Relaxed surfaces of Ge3Se4 (C2/m)

Miller indices refer to the conventional cell with roughly a = 14.6 Å, b = 3.8 Å, c = 6.6 Å, beta = 116.0°. A slab's termination, or an adsorbate's site, needn't be the most stable one. Unless it was free, the lattice is the bulk crystal's, which may come from another functional.

A (20-1) slab with C added as an adsorbate (CGe12Se16), relaxed in RPBE with the first 16 atoms held:
29
Lattice="7.6284 0 0 1.9071 7.4549 0 0 0 23.4129" pbc="T T F"
Se 3.814 6.346 5.65
Se 7.628 6.346 5.65
Ge 1.907 4.011 6.055
Ge 5.721 4.011 6.055
Se 3.814 2.202 6.287
Se 7.628 2.202 6.287
Ge 1.907 7.102 7.193
Ge 5.721 7.102 7.193
Se 1.907 4.622 8.564
Se 5.721 4.622 8.564
Ge 3.814 2.767 8.927
Ge 7.628 2.767 8.927
Se 1.907 0.95 9.322
Se 5.721 0.95 9.322
Se 3.814 3.356 11.59
Se 7.628 3.356 11.59
Ge 1.902 0.986 11.956
Ge 5.712 1.062 11.971
Se 1.892 6.639 12.393
Se 5.724 6.773 12.564
Ge 1.889 3.97 13.213
Ge 5.745 4.166 13.244
Ge 1.897 6.682 14.897
Se 5.959 1.986 15.247
Ge 5.709 7.178 15.184
C 7.616 1.178 15.26
Se 1.645 1.981 15.312
Se 3.79 5.403 15.609
Se 7.619 5.4 15.558

A (20-1) slab with Ge3Se2 beyond the crystal's formula (Ge9Se10), relaxed in r2SCAN:
19
Lattice="3.7588 0 0 1.8794 7.3259 0 0 0 28.9381" pbc="T T F"
Se 3.759 1.688 5.941
Ge 1.879 3.276 6.596
Se 3.759 5.975 7.358
Ge 3.759 0.102 7.824
Se 1.879 2.898 9.161
Ge 3.759 1.427 9.978
Se 3.759 3.481 12.847
Ge 1.879 1.287 13.144
Se 1.879 6.757 13.328
Ge 1.879 4.284 14.466
Se 1.879 1.796 15.614
Ge 1.879 7.271 15.8
Se 3.759 5.067 16.089
Ge 3.759 7.115 18.959
Se 1.879 5.641 19.769
Ge 1.879 1.107 21.118
Se 3.759 2.558 21.589
Ge 1.879 5.255 22.334
Se 3.759 6.84 22.996

A (20-1) slab with Ge3Se2 beyond the crystal's formula (Ge9Se10), relaxed in r2SCAN:
19
Lattice="3.7588 0 0 1.8794 7.3259 0 0 0 28.4206" pbc="T T F"
Se 3.76 2.701 6.943
Ge 1.881 4.398 6.967
Ge 3.76 0.244 8.158
Se 1.881 4.944 9.469
Se 1.881 0.851 9.716
Ge 3.76 3.246 9.866
Se 3.76 3.372 12.533
Ge 1.879 1.187 12.82
Se 1.88 6.72 13.083
Ge 1.879 4.271 14.21
Se 1.878 1.823 15.337
Ge 3.759 0.03 15.6
Se 3.757 5.17 15.887
Ge 3.757 5.297 18.555
Se 3.757 0.365 18.705
Se 1.878 3.599 18.952
Ge 1.878 0.973 20.262
Ge 1.878 4.145 21.454
Se 3.758 5.842 21.478

A (20-1) slab with GeSe2 beyond the crystal's formula (Ge16Se22), relaxed in r2SCAN:
38
Lattice="7.5631 0 0 -1.868 7.2817 0 0 0 28.9381" pbc="T T F"
Se 6.228 3.427 6.976
Se 2.317 4.496 7.14
Se 3.263 0.739 7.254
Ge 3.619 6.701 7.494
Ge 4.015 2.95 7.671
Ge -0.866 3.489 9.324
Ge 3.322 0.642 10.1
Se 4.433 3.069 10.102
Se -0.286 5.679 10.089
Se 3.56 6.633 10.057
Se 0.535 1.845 10.158
Ge 2.087 4.567 10.182
Se 2.216 4.491 12.837
Se 3.198 0.785 12.858
Ge 0.592 2.13 12.877
Ge -0.242 5.715 13.134
Se 6.036 3.509 13.24
Se 5.116 7.114 13.268
Ge 3.67 2.882 14.469
Ge 2.736 6.523 14.469
Se 1.305 2.255 15.698
Se 0.357 5.931 15.67
Ge 0.02 0.048 15.804
Se 5.125 1.273 16.101
Ge -0.815 3.634 16.061
Se 4.143 4.978 16.081
Se 0.064 0.084 18.85
Ge 5.253 1.197 18.756
Se 2.907 2.694 18.836
Se -0.757 3.919 18.78
Ge 4.019 5.122 18.838
Se 1.913 6.412 18.881
Ge 0.644 2.275 19.614
Ge 3.326 2.813 21.267
Ge 1.853 6.344 21.444
Se 4.077 5.025 21.684
Se 5.024 1.268 21.798
Se 1.113 2.337 21.962

A (20-1) slab with GeSe2 beyond the crystal's formula (Ge16Se22), relaxed in r2SCAN:
38
Lattice="7.5631 0 0 -1.868 7.2817 0 0 0 28.9381" pbc="T T F"
Se 6.889 0.119 6.322
Se 3.098 0.908 6.968
Se 2.595 4.437 7.142
Ge 3.059 6.671 7.51
Ge 1.005 0.224 8.049
Ge 6.252 3.487 8.2
Se 0.474 2.088 9.5
Se -0.527 5.614 9.463
Ge 2.35 4.354 9.652
Se 3.552 6.766 9.862
Ge 3.439 0.996 10.196
Se 4.629 3.182 10.167
Se 3.276 0.832 12.781
Se 2.346 4.494 12.83
Ge 0.696 2.143 13.069
Ge -0.182 5.741 13.119
Se 5.116 7.106 13.344
Se 6.046 3.51 13.406
Ge 3.67 2.882 14.469
Ge 2.736 6.523 14.469
Se 1.295 2.253 15.533
Se 0.357 5.939 15.594
Ge 7.523 0.023 15.819
Ge -0.918 3.62 15.869
Se 4.995 1.27 16.108
Se 4.065 4.931 16.158
Ge 3.902 4.768 18.742
Se 2.711 2.581 18.771
Se 1.921 6.279 19.076
Ge 4.99 1.41 19.286
Se -0.697 3.675 19.438
Se 0.305 0.15 19.475
Ge 1.088 2.276 20.738
Ge -1.227 5.54 20.889
Ge 2.413 6.374 21.428
Se 4.745 1.327 21.797
Se 4.243 4.855 21.97
Se 0.451 5.645 22.616
